Relaxed point defects in PbSn3Li8Hg4Te16 (P-4)

Each is one defect in a periodic cell, named by the atoms that it adds and removes. Nearby atoms may have rearranged, and its site needn't be the most stable one. Unless it was free, the lattice is the bulk crystal's, which may come from another functional.

One interstitial Cu atom (CuHg8Li16Pb2Sn6Te32, net moment 0.7 μB), relaxed in r2SCAN+rVV10 with the lattice free:
65
Lattice="-9.0568 -9.0419 0.0016 -9.0592 9.0442 0.0083 0.003 27.1245 -12.7473" pbc="T T T"
Sn -13.606 22.685 -12.74
Li -9.033 22.653 -12.724
Li -9.059 31.688 -12.696
Pb -9.077 18.061 -12.603
Pb -9.067 27.162 -12.637
Te -11.332 22.522 -11.171
Te -2.295 22.568 -11.179
Te -6.758 22.757 -11.171
Te -6.565 27.094 -11.15
Te -6.544 18.034 -11.079
Te -11.62 18.223 -11.104
Te -15.843 22.71 -11.122
Te -11.519 27.244 -11.075
Hg -11.455 15.882 -9.617
Hg -15.776 20.34 -9.55
Hg -6.709 20.394 -9.628
Hg -11.331 24.877 -9.609
Li -6.779 15.866 -9.512
Li -11.399 20.366 -9.489
Li -2.343 20.412 -9.526
Li -6.761 24.934 -9.54
Te -9.13 11.317 -8.034
Te -9.074 15.889 -8.039
Te -9.077 20.377 -8.047
Te -8.998 24.936 -7.994
Te -13.684 15.695 -7.866
Te -4.579 15.752 -7.936
Te -13.538 20.352 -7.833
Te -4.479 20.52 -7.829
Sn -9.122 13.607 -6.487
Sn -4.526 18.062 -6.457
Sn -8.977 22.63 -6.458
Li -9.126 9.094 -6.355
Li -9.062 18.141 -6.406
Sn -4.538 8.985 -6.333
Cu -13.62 13.642 -6.331
Li -4.534 13.556 -6.255
Te -11.453 13.757 -4.895
Te -6.675 4.523 -4.843
Te -11.215 4.666 -4.846
Te -2.247 9.047 -4.785
Te -6.826 9.093 -4.789
Te -15.825 9.206 -4.813
Te -11.406 9.242 -4.753
Te -6.909 13.612 -4.838
Li -13.431 11.564 -4.671
Li -11.273 6.918 -3.323
Li -6.766 11.373 -3.333
Hg -11.301 2.37 -3.198
Li -6.925 2.357 -3.168
Hg -15.933 6.879 -3.156
Li -2.266 6.861 -3.217
Hg -6.871 6.822 -3.093
Hg -11.084 11.688 -2.958
Te -13.673 2.331 -1.666
Te -4.582 2.374 -1.684
Te -13.496 6.787 -1.725
Te -9.171 -2.297 -1.61
Te -9.026 2.392 -1.571
Te -9.201 6.685 -1.624
Te -4.459 6.824 -1.627
Te -8.794 11.418 -1.559
Li -4.533 0.019 -0.211
Li -13.576 0.072 -0.106
Sn -13.59 4.579 -0.054
